Relaxed structures from a DFT study of these cases:
- an O vacancy with added 2 H near the interface of amorphous Al2O3 on amorphous InGaZnO4
- an O vacancy near the interface of amorphous Al2O3 on amorphous InGaZnO4

They can include metastable forms and reference structures, such as a clean host or a free molecule. Learned potentials proposed many of the starting structures, and made any amorphous part.

A periodic cell (Al52Ga20H2In20O157Zn20, charge +2), relaxed in HSE06:
271
Lattice="11 0 0 0 11 0 0 0 25.6374" pbc="T T T"
O 0.288 9.964 0.241
Ga 8.302 3.796 0.289
O 7.612 9.531 0.252
Zn 6.944 0.334 0.463
In 2.6 3.983 0.502
Zn 3.61 0.593 0.576
O 5.69 7.298 0.73
O 9 5.366 1.039
Ga 5.692 5.371 1.078
In 10.979 6.168 1.147
In 3.544 7.545 1.129
O 1.396 7.76 1.144
In 9.432 9.098 1.11
O 5.915 3.3 1.19
O 3.844 5.439 1.352
O 3.395 9.808 1.44
O 3.102 2.223 1.59
O 9.011 2.694 1.613
Zn 10.925 2.89 1.639
O 0.422 0.977 1.743
Zn 1.523 9.698 1.822
O 5.751 0.384 2.029
O 0.884 4.464 2.201
Ga 5.834 2.119 2.544
O 9.737 7.519 2.553
O 8.893 10.42 2.719
O 6.335 5.655 2.893
Zn 8.448 5.821 2.863
Ga 10.457 0.272 3.123
In 4.585 10.017 3.139
O 4.189 7.882 3.284
Ga 2.893 1.941 3.372
Zn 8.751 2.804 3.516
O 0.547 9.717 3.551
O 1.165 6.702 3.779
O 7.058 1.883 3.949
O 4.606 2.633 3.857
O 3.107 0.222 3.996
Zn 4.918 4.689 3.97
Ga 1.326 4.815 3.962
Ga 10.857 7.959 3.979
O 9.051 4.542 4.209
In 6.059 7.436 4.207
O 9.965 1.461 4.395
O 1.698 2.85 4.359
O 6.133 9.557 4.445
In 7.714 10.952 4.529
O 3.146 5.13 4.636
Zn 2.894 7.125 4.612
O 7.9 7.043 5.014
Zn 1.863 10.186 4.989
Ga 5.668 2.304 5.502
O 6.025 4.142 5.516
Zn 0.024 2.605 5.612
O 0.615 4.604 5.726
In 7.982 5.086 5.839
O 10.694 7.998 5.804
O 2.66 8.617 5.868
O 5.158 6.757 6.044
O 8.803 10.105 6.027
In 2.648 3.813 6.269
O 6.784 1.113 6.428
O 4.061 2.082 6.548
Zn 0.025 6.139 6.673
In 8.652 8.155 6.728
O 0.989 10.569 6.724
In 4.457 8.403 6.975
O 9.713 2.218 7.133
O 1.382 2.409 7.205
Zn 2.592 0.722 7.319
O 9.18 6.16 7.349
Ga 1.023 8.703 7.256
In 9.97 0.053 7.427
Zn 5.456 5.244 7.385
O 7.289 4.348 7.696
O 1.433 6.956 7.683
O 4.252 10.354 7.726
O 3.832 4.336 7.923
O 6.803 8.643 7.87
In 7.827 2.383 8.015
In 6.32 10.766 8.129
O 10.152 8.89 8.319
Ga 4.285 2.588 8.427
O 8.239 0.366 8.803
In 0.06 2.82 8.758
O 5.937 1.845 8.887
Zn 8.355 5.366 9
O 4.187 7.868 9
O 1.947 9.345 9.031
O 3.041 1.354 9.212
O 10.787 0.786 9.293
Zn 2.2 7.209 9.397
O 5.896 5.716 9.51
Ga 3.775 9.63 9.533
O 9.19 3.551 9.598
In 6.266 7.771 9.77
Zn 1.335 10.856 9.936
Ga 9.982 8.012 9.956
O 5.597 9.987 10.108
O 1.275 3.667 10.258
O 8.43 6.929 10.251
O 4.305 3.234 10.376
O 0.42 7.024 10.467
Ga 4.62 5.006 10.585
In 9.236 0.347 10.666
Zn 5.754 1.927 10.821
Ga 2.587 2.424 10.769
O 3.029 6.122 10.855
O 9.717 9.43 11.252
O 1.559 0.979 11.398
O 7.554 1.531 11.384
In 1.038 5.344 11.483
O 3.254 9.604 11.463
In 9.036 3.232 11.658
O 5.653 7.665 11.854
Zn 5.077 10.246 11.988
Zn 8.557 6.058 12.192
O 9.973 1.488 12.304
Ga 4.044 6.84 12.318
H 7.511 1.498 12.378
O 10.219 4.781 12.42
O 5.061 1.204 12.512
O 4.719 5.147 12.484
H 4.177 1.671 12.619
O 7.575 4.396 12.553
O 2.958 2.628 12.685
Ga 2.154 9.284 12.902
Ga 1.546 1.47 13.134
Ga 9.748 9.034 13.073
O 8.384 7.75 13.16
O 0.488 8.35 13.278
Ga 6.598 8.048 13.411
O 3.044 7.733 13.503
O 6.177 9.836 13.532
O 1.357 5.403 13.608
Zn 3.887 3.981 13.774
O 1.766 10.789 13.91
O 7.584 1.981 13.998
O 0.581 2.585 14.211
Al 10.8 4.506 14.241
Al 7.396 3.882 14.267
Al 0.768 6.947 14.332
In 9.616 1.479 14.437
O 9.626 10.315 14.393
Ga 5.874 1.327 14.504
O 5.573 3.249 14.846
O 10.186 6.253 14.768
O 9.231 3.708 14.857
O 5.566 7.776 14.94
O 7.253 5.596 15.031
Al 5.292 9.935 15.088
O 3.561 9.499 15.205
Al 3.587 7.633 15.335
O 4.078 5.861 15.414
O 2.988 3.613 15.635
O 1.852 7.023 15.688
Al 2.15 10.523 15.704
Al 8.727 6.413 15.809
Al 1.275 2.643 16.023
O 0.565 4.359 16.001
Al 2.332 5.274 15.986
Al 5.8 6.196 16.027
Al 9.777 9.725 16.098
O 2.262 1.185 16.167
O 8.81 8.196 16.151
O 0.559 9.837 16.332
Al 4.612 3.397 16.437
O 10.516 1.93 16.454
Al 9.716 3.559 16.702
O 5.776 9.678 16.764
O 8.365 10.563 16.822
O 5.716 4.637 17.095
O 8.85 5.145 17.101
Al 7.38 8.915 17.125
O 7.968 2.722 17.179
O 3.926 7.744 17.239
O 6.854 7.033 17.271
O 2.879 10.306 17.563
O 4.406 2.215 17.724
Al 7.323 4.293 17.691
Al 8.014 1.04 17.79
O 2.495 5.332 17.756
Al 4.349 9.356 17.786
Al 2.731 1.235 18.011
O 1.563 2.735 17.968
Al 1.044 9.717 18.08
Al 2.765 6.973 18.33
O 10.303 3.599 18.477
O 1.438 8.078 18.526
O 6.52 0.632 18.618
Al 1.182 4.429 18.626
O 10.298 9.264 18.634
Al 10.955 1.901 18.688
O 1.012 0.358 18.778
O 0.149 5.857 18.817
O 9.412 0.967 18.867
O 7.239 8.875 18.88
Al 7.321 7.046 19.07
Al 9.502 5.173 19.233
Al 5.213 1.702 19.335
O 7.563 4.874 19.318
O 9.042 6.944 19.308
Al 10.77 7.567 19.254
O 4.7 9.44 19.57
O 3.504 1.042 19.677
Al 9.496 10.414 19.724
O 3.517 6.85 19.916
Al 6.487 10.186 19.89
O 6.047 6.594 20.246
O 1.925 4.375 20.314
O 0.56 2.031 20.427
O 6.048 2.978 20.362
Al 1.028 0.297 20.705
Al 6.224 4.807 20.739
Al 4.911 7.913 20.739
O 8.055 10.54 20.679
O 2.192 9.912 20.797
Al 3.853 10.682 20.838
O 5.601 0.55 20.855
O 9.863 4.818 20.939
Al 3 5.611 21.047
O 0.216 7.572 20.973
O 10.543 10.424 21.087
Al 1.361 3.135 21.473
O 6.261 8.974 21.468
O 4.444 4.737 21.604
Al 6.638 1.84 21.768
Al 0.121 5.904 21.83
Al 1.744 8.292 21.766
O 3.668 8.299 22.008
O 8.306 2.481 22.209
O 1.885 6.377 22.169
Al 7.649 9.781 22.207
O 7.245 5.014 22.265
Al 8.925 4.329 22.379
O 1.047 0.59 22.505
O 2.765 2.574 22.46
O 3.901 0.048 22.672
O 0.498 4.078 22.651
Al 4.191 3.53 22.892
Al 10.671 10.337 22.874
O 9.108 9.17 23.006
O 7.015 0.247 23.051
O 5.676 2.607 23.071
O 9.817 6.057 23.068
Al 2.518 0.965 23.271
O 0.832 8.961 23.267
Al 6.626 5.849 23.711
O 5.082 6.54 23.651
Al 4.159 7.979 23.655
Al 5.359 10.907 23.664
Al 8.732 1.818 23.812
Al 9.298 7.556 23.781
O 10.025 0.619 24.15
O 9.346 3.635 24.182
O 7.608 7.251 24.234
Al 0.133 3.976 24.337
O 5.375 9.22 24.252
O 4.084 3.595 24.668
O 2.838 8.063 24.778
O 2.162 0.606 24.917
Al 5.741 2.77 24.971
Al 1.068 8.456 25.011
O 5.192 0.95 25.086
O 7.527 2.058 25.12
O 6.696 4.691 25.095
O 1.038 5.169 25.24
O 10.3 7.725 25.236
Al 6.553 8.296 25.223
O 0.569 2.617 25.364
Al 0.466 0.79 25.488

A periodic cell (Al52Ga20H2In20O157Zn20), relaxed in HSE06:
271
Lattice="11 0 0 0 11 0 0 0 25.6374" pbc="T T T"
O 7.575 9.45 0.222
O 0.264 9.897 0.232
Ga 8.306 3.749 0.3
In 2.588 3.946 0.48
O 5.699 7.186 0.639
Zn 6.919 0.215 0.66
Zn 3.544 0.543 0.674
In 9.408 9.066 1.04
Ga 5.689 5.302 1.058
O 8.982 5.323 1.074
In 10.955 6.126 1.141
In 3.58 7.512 1.059
O 1.394 7.701 1.113
O 5.841 3.217 1.168
O 3.837 5.39 1.281
O 3.061 2.209 1.636
O 9.089 2.681 1.605
Zn -0.001 2.882 1.611
O 3.341 9.809 1.589
O 0.392 0.952 1.72
Zn 1.464 9.636 1.818
O 0.92 4.474 2.18
O 5.82 0.286 2.333
O 9.662 7.53 2.513
O 8.803 10.565 2.465
Ga 5.817 2.108 2.566
O 6.382 5.565 2.846
Zn 8.443 5.803 2.925
Ga 10.368 0.286 3.073
O 4.29 7.701 3.066
Ga 2.851 2.023 3.434
Zn 8.862 2.863 3.509
O 0.412 9.723 3.483
In 4.265 9.877 3.472
O 1.076 6.717 3.708
O 7.172 2.064 3.812
O 4.608 2.668 3.878
Ga 10.755 7.973 3.94
Zn 4.999 4.677 3.962
Ga 1.358 4.875 3.961
O 2.909 0.354 4.139
In 7.374 10.912 4.112
O 9.316 4.554 4.254
Zn 2.893 7.114 4.275
In 6.014 7.331 4.267
O 1.644 3.01 4.355
O 6.026 9.387 4.407
O 10.122 1.457 4.469
O 3.218 5.177 4.558
O 7.893 6.905 4.983
Zn 1.606 10.181 5.032
O 2.968 8.833 5.126
Ga 5.71 2.42 5.503
O 6.175 4.225 5.517
O 8.746 10.079 5.475
Zn 0.143 2.963 5.662
O 10.625 8.122 5.731
O 6.573 0.886 5.924
O 0.867 4.921 5.889
In 8.256 5.018 5.94
O 5.041 6.854 6.097
In 2.8 4.054 6.374
In 9.771 0.546 6.459
In 8.647 8.239 6.536
O 4.156 2.353 6.591
Zn 0.282 6.558 6.713
O 0.809 10.748 6.718
In 3.875 8.313 6.933
O 9.754 2.608 7.027
Zn 2.773 0.961 7.097
O 1.514 2.538 7.171
Zn 5.639 5.409 7.344
O 4.151 10.414 7.275
O 9.389 6.33 7.352
O 1.727 7.72 7.614
In 6.387 10.83 7.649
O 7.446 4.443 7.766
O 7.07 8.824 7.782
Ga 0.824 9.337 7.926
O 3.995 4.526 8.003
O 8.452 0.437 8.123
In 8.106 2.575 8.49
O 6.098 1.927 8.649
Ga 4.427 2.75 8.579
O 10.142 9.091 8.67
In 0.267 3.037 8.784
Zn 8.544 5.547 8.991
O 4.209 8.364 9.028
O 3.351 1.188 9.113
O 5.922 6.152 9.21
Ga 3.907 10.258 9.169
O 1.988 9.799 9.349
O 10.98 1.139 9.593
O 9.464 3.833 9.606
Zn 2.237 7.623 9.573
In 6.316 8.166 9.633
O 5.738 10.401 9.73
O 1.644 3.95 10.005
In 9.39 10.93 9.952
Zn 1.693 0.537 10.157
O 8.322 7.069 10.232
Ga 9.974 7.931 10.165
Ga 4.686 5.361 10.307
O 4.478 3.505 10.375
O 0.474 6.953 10.407
Zn 6.197 1.235 10.531
O 8.14 1.526 10.554
O 3.222 6.492 10.757
Ga 2.829 3.079 11.193
O 9.746 9.402 11.318
In 9.274 2.892 11.639
In 1.141 5.366 11.627
O 2.152 1.465 11.733
O 5.47 6.035 11.936
Ga 4.234 7.628 11.942
O 3.367 9.42 11.916
Zn 7.541 6.245 11.998
O 5.881 8.611 11.967
O 5.292 1.294 12.166
O 0.004 3.679 12.277
O 8.134 4.462 12.396
O 2.784 4.321 12.518
Zn 4.982 10.437 12.492
O 10.061 1.181 12.845
Ga 0.915 1.288 13.085
Ga 9.763 8.944 13.115
O 8.261 7.772 13.192
Zn 4.219 5.171 13.364
O 0.518 8.269 13.448
Ga 2.245 9.109 13.361
O 3.327 7.301 13.499
Ga 5.655 2.296 13.67
O 0.474 5.631 13.669
Ga 6.658 8.465 13.772
O 1.494 10.756 13.932
O 7.476 2.209 14.04
O 5.856 4.186 14.013
Al 0.078 3.974 14.085
Al 7.787 4.03 14.072
O 6.214 10.217 14.165
O 1.055 2.533 14.37
H 4.363 2.049 14.529
O 9.449 9.971 14.573
Al 0.577 6.985 14.701
In 9.223 1.146 14.809
O 9.454 3.636 14.827
O 7.599 5.544 15.055
O 3.054 9.191 15.112
O 5.732 7.518 15.165
Al 3.639 7.472 15.34
O 4.077 5.671 15.394
Al 5.838 5.448 15.536
O 1.946 6.764 15.737
O 10.157 7.282 15.675
Al 1.912 10.43 15.676
Al 6.321 10.849 15.803
O 3.032 3.402 15.956
H 5.604 1.29 16.071
Al 1.398 2.503 16.133
O 0.637 4.262 16.102
Al 2.423 5.052 16.125
Al 9.752 9.031 16.058
Al 8.605 6.512 16.163
O 7.961 0.228 16.325
O 2.28 0.985 16.334
O 8.116 8.272 16.371
O 0.416 9.687 16.395
O 10.559 1.852 16.518
Al 4.538 2.737 16.496
Al 9.842 3.548 16.693
O 5.773 4.003 16.699
O 5.528 9.661 16.808
Al 6.429 8.079 16.921
O 8.982 5.112 17.218
O 8.09 2.8 17.269
O 6.731 6.286 17.332
O 3.958 7.637 17.304
Al 7.282 4.344 17.586
O 2.711 10.129 17.708
Al 7.909 1.158 17.835
O 2.486 5.213 17.89
Al 4.178 9.283 17.862
O 4.256 1.93 18.007
O 1.536 2.558 18.1
Al 0.955 9.561 18.096
Al 2.611 1.019 18.192
Al 2.725 6.867 18.357
O 10.335 3.498 18.533
O 1.358 7.928 18.577
O 10.182 9.083 18.605
O 6.476 0.495 18.655
Al 10.887 1.775 18.66
Al 1.145 4.284 18.679
O 6.667 8.401 18.717
O 9.321 0.825 18.826
O 0.866 0.186 18.851
O 0.122 5.727 18.965
Al 7.194 6.72 19.148
Al 9.454 5.019 19.218
O 7.452 4.706 19.325
O 8.932 6.805 19.319
Al 10.679 7.421 19.298
Al 5.108 1.46 19.51
O 4.535 9.32 19.643
Al 9.479 10.295 19.681
Al 6.37 9.909 19.786
O 3.326 0.831 19.928
O 3.466 6.718 19.958
O 1.895 4.215 20.366
O 5.946 6.34 20.365
O 0.458 1.897 20.47
O 5.982 2.763 20.475
O 7.982 10.11 20.495
Al 0.967 0.183 20.74
Al 4.854 7.73 20.738
Al 6.154 4.583 20.792
O 5.576 0.31 20.898
O 2.035 9.725 20.866
O 9.745 4.689 20.956
O 0.074 7.468 21.029
Al 3.736 10.403 20.974
Al 2.954 5.455 21.069
O 10.425 10.379 21.115
Al 1.308 2.979 21.491
O 6.198 8.743 21.461
O 4.376 4.545 21.652
Al 6.601 1.626 21.825
Al 0.044 5.761 21.802
Al 1.639 8.151 21.778
O 3.618 8.25 21.997
O 1.819 6.274 22.143
Al 7.585 9.587 22.132
O 8.258 2.321 22.258
O 7.178 4.824 22.313
Al 8.861 4.172 22.399
O 2.69 2.433 22.522
O 0.997 0.447 22.555
O 0.442 3.968 22.633
O 3.859 10.908 22.771
Al 4.149 3.335 22.918
Al 10.599 10.225 22.888
O 6.999 0.08 23.008
O 9.052 9.058 22.996
O 5.604 2.351 23.136
O 9.79 5.915 23.101
Al 2.466 0.831 23.317
O 0.755 8.838 23.283
O 5.033 6.451 23.599
Al 4.151 7.919 23.623
Al 6.575 5.748 23.705
Al 5.353 10.832 23.729
Al 9.286 7.443 23.758
Al 8.697 1.706 23.874
O 9.987 0.515 24.192
O 9.311 3.525 24.201
O 7.585 7.147 24.183
O 5.37 9.125 24.239
Al 0.097 3.921 24.321
O 4.071 3.464 24.682
O 2.836 8.049 24.759
O 2.14 0.518 24.974
Al 5.717 2.627 25.024
Al 1.045 8.384 25.01
O 6.696 4.606 25.101
O 5.196 0.795 25.228
O 7.501 1.944 25.182
O 1.003 5.117 25.216
O 10.268 7.649 25.226
Al 6.559 8.205 25.179
O 0.574 2.558 25.325
Al 0.431 0.732 25.492

A periodic cell (Al52Ga20H2In20O157Zn20, charge +1, net moment 1 μB), relaxed in HSE06:
271
Lattice="11 0 0 0 11 0 0 0 25.6374" pbc="T T T"
O 7.578 9.463 0.2
O 0.274 9.899 0.199
Ga 8.312 3.752 0.287
In 2.595 3.961 0.474
O 5.692 7.188 0.612
Zn 6.936 0.234 0.658
Zn 3.551 0.554 0.668
Ga 5.693 5.306 1.05
O 8.982 5.332 1.048
In 9.409 9.075 1.035
O 5.831 3.224 1.143
In 10.956 6.131 1.132
In 3.581 7.522 1.056
O 1.4 7.705 1.096
O 3.843 5.399 1.28
O 3.068 2.22 1.626
O 9.099 2.687 1.589
Zn 0.013 2.891 1.603
O 3.337 9.818 1.577
O 0.395 0.953 1.701
Zn 1.457 9.64 1.806
O 0.929 4.495 2.167
O 5.818 0.306 2.317
O 8.794 10.581 2.449
Ga 5.797 2.129 2.55
O 9.666 7.537 2.508
O 6.387 5.58 2.83
Zn 8.443 5.814 2.901
Ga 10.362 0.301 3.056
O 4.284 7.716 3.07
Ga 2.849 2.045 3.425
Zn 8.855 2.881 3.492
O 0.407 9.736 3.474
In 4.258 9.899 3.463
O 1.078 6.74 3.724
O 7.153 2.099 3.801
O 4.602 2.702 3.871
Zn 4.99 4.711 3.946
Ga 10.744 7.989 3.948
Ga 1.365 4.899 3.958
O 2.913 0.383 4.149
In 7.364 10.937 4.104
O 9.319 4.572 4.235
O 1.634 3.037 4.324
Zn 2.889 7.152 4.299
In 6.012 7.358 4.27
O 6.011 9.418 4.414
O 10.108 1.47 4.454
O 3.222 5.209 4.584
O 7.89 6.936 4.99
Zn 1.596 10.207 5.023
O 2.982 8.878 5.145
Ga 5.737 2.46 5.472
O 6.168 4.273 5.515
O 8.717 10.089 5.479
Zn 0.146 2.97 5.622
O 10.625 8.158 5.745
O 6.596 0.932 5.931
O 0.874 4.933 5.903
In 8.258 5.042 5.921
O 5.064 6.896 6.129
In 9.76 0.551 6.442
In 2.813 4.105 6.404
In 8.623 8.262 6.545
O 4.182 2.4 6.599
Zn 0.285 6.579 6.704
O 0.81 10.775 6.725
In 3.896 8.365 6.945
O 9.779 2.613 7.03
Zn 2.786 0.975 7.074
O 1.542 2.54 7.131
Zn 5.662 5.429 7.328
O 9.383 6.358 7.345
O 4.196 10.473 7.351
O 1.746 7.74 7.615
In 6.386 10.891 7.668
O 7.453 4.438 7.761
O 7.065 8.906 7.858
Ga 0.81 9.337 7.898
O 8.458 0.471 8.147
O 4.028 4.547 8.084
In 8.105 2.583 8.494
Ga 4.444 2.727 8.541
O 6.098 1.881 8.681
In 0.249 2.995 8.701
O 10.148 9.123 8.709
Zn 8.555 5.565 8.962
O 4.22 8.396 9.053
O 3.301 1.256 9.162
O 5.977 6.154 9.241
Ga 3.89 10.306 9.235
O 1.983 9.833 9.338
O 9.492 3.855 9.598
Zn 2.298 7.721 9.577
In 6.315 8.18 9.664
O 10.897 1.226 9.758
O 1.674 3.812 9.968
O 5.604 10.47 10.033
In 9.331 10.926 9.993
Zn 1.605 0.528 10.155
Ga 4.708 5.289 10.215
Ga 10.009 7.944 10.177
O 8.377 7.044 10.257
O 4.571 3.421 10.39
O 0.559 7.027 10.419
Zn 6.151 1.39 10.642
O 8.11 1.572 10.627
O 3.226 6.407 10.711
Ga 2.904 2.931 11.104
In 1.338 5.357 11.378
O 9.787 9.383 11.391
In 9.34 2.979 11.58
O 2.188 1.381 11.766
Zn 7.561 6.182 11.907
O 3.374 9.3 11.885
O 5.421 5.877 11.969
Ga 4.217 7.492 11.974
O 5.9 8.407 11.956
Zn 5.082 10.319 12.209
O 10.851 4.226 12.293
O 5.272 1.266 12.37
O 8.036 4.406 12.425
O 2.755 4.165 12.464
O 10.184 1.38 12.863
Ga 1.011 1.247 13.147
Ga 9.785 8.806 13.146
Zn 4.276 4.902 13.243
O 8.312 7.615 13.235
Ga 2.276 9.035 13.355
O 3.246 7.281 13.526
O 0.534 8.108 13.54
Ga 6.689 8.303 13.743
Ga 5.91 2.041 13.864
O 7.715 2.217 14.05
Al 0.105 4.022 13.994
O 6.33 10.066 14.027
O 1.484 10.679 13.955
Al 7.905 4.018 14.122
O 5.731 3.888 14.209
O 1.086 2.607 14.392
O 1.09 5.412 14.377
O 9.506 9.909 14.581
In 9.283 1.016 14.765
O 9.57 3.874 14.868
Al 0.66 7.018 14.938
H 3.304 2.944 15.085
O 7.49 5.437 15.145
O 3.111 9.168 15.111
H 5.37 1.191 15.225
O 5.696 7.396 15.159
O 3.949 5.585 15.258
Al 3.712 7.455 15.334
Al 5.716 5.345 15.458
Al 6.316 10.733 15.619
Al 1.954 10.367 15.699
Al 2.179 5.092 15.842
O 10.135 7.216 15.761
O 2.994 3.364 15.888
O 2 6.897 16.118
Al 9.757 8.979 16.101
O 7.83 0.308 16.242
Al 1.192 2.387 16.199
Al 8.52 6.495 16.236
O 2.224 0.971 16.306
O 8.07 8.308 16.274
O 10.439 1.832 16.397
O 0.448 9.614 16.381
O 0.671 4.16 16.56
Al 9.768 3.537 16.726
O 5.511 9.679 16.732
Al 6.417 8.083 16.943
O 5.601 4.324 16.974
O 7.969 2.852 17.21
Al 4.028 3.696 17.347
O 8.999 5.101 17.267
O 4.125 7.609 17.283
O 6.933 6.386 17.42
Al 7.267 4.44 17.641
O 2.779 4.982 17.743
O 2.72 10.113 17.651
Al 7.832 1.188 17.786
Al 4.2 9.277 17.845
O 4.18 2.167 18.099
O 1.481 2.437 18.118
Al 0.961 9.522 18.097
Al 2.597 0.981 18.183
Al 2.737 6.806 18.152
Al 1.07 4.213 18.49
O 10.174 9.041 18.541
O 6.39 0.535 18.597
O 10.25 3.404 18.578
O 1.409 7.903 18.569
O 6.719 8.485 18.706
O 9.275 0.78 18.751
Al 10.839 1.728 18.819
O 0.168 5.697 18.838
O 0.841 0.133 18.867
Al 9.465 5.001 19.233
Al 7.267 6.814 19.202
Al 10.736 7.38 19.272
O 7.501 4.706 19.377
O 8.998 6.802 19.367
Al 5.093 1.495 19.518
O 4.533 9.306 19.611
Al 9.462 10.251 19.647
O 3.472 6.656 19.804
Al 6.353 9.943 19.793
O 3.349 0.771 19.856
O 1.894 4.174 20.223
O 5.965 6.358 20.328
O 0.45 1.844 20.526
O 5.997 2.773 20.461
O 7.971 10.155 20.485
Al 4.835 7.709 20.68
Al 0.965 0.117 20.767
Al 6.179 4.597 20.792
O 2.054 9.693 20.843
O 5.566 0.324 20.876
Al 2.946 5.429 20.95
O 9.805 4.676 20.953
O 0.112 7.433 20.992
Al 3.749 10.38 20.962
O 10.416 10.328 21.085
Al 1.334 3.001 21.442
O 6.191 8.752 21.409
O 4.367 4.538 21.577
Al 6.606 1.633 21.827
Al 0.074 5.751 21.819
Al 1.658 8.117 21.76
O 3.623 8.196 21.951
O 1.856 6.235 22.075
Al 7.571 9.591 22.12
O 8.266 2.323 22.239
O 7.198 4.842 22.297
Al 8.872 4.18 22.388
O 2.708 2.409 22.453
O 1.01 0.373 22.557
O 0.509 3.984 22.617
O 3.861 10.888 22.746
Al 4.142 3.355 22.887
Al 10.587 10.19 22.884
O 6.977 0.079 22.984
O 9.039 9.047 22.973
O 5.607 2.384 23.11
O 9.802 5.918 23.085
Al 2.474 0.825 23.298
O 0.742 8.785 23.253
O 5.032 6.412 23.557
Al 4.157 7.881 23.596
Al 6.583 5.746 23.702
Al 5.347 10.813 23.726
Al 9.286 7.44 23.755
Al 8.719 1.721 23.861
O 9.989 0.509 24.163
O 9.335 3.53 24.165
O 7.585 7.149 24.172
O 5.376 9.1 24.199
Al 0.121 3.922 24.303
O 4.056 3.469 24.65
O 2.841 8.036 24.729
O 2.155 0.535 24.957
Al 5.715 2.638 25
Al 1.051 8.373 24.995
O 6.703 4.602 25.084
O 5.199 0.799 25.202
O 7.51 1.956 25.157
O 1.01 5.126 25.198
O 10.265 7.653 25.219
Al 6.566 8.213 25.172
O 0.574 2.558 25.307
Al 0.442 0.732 25.476
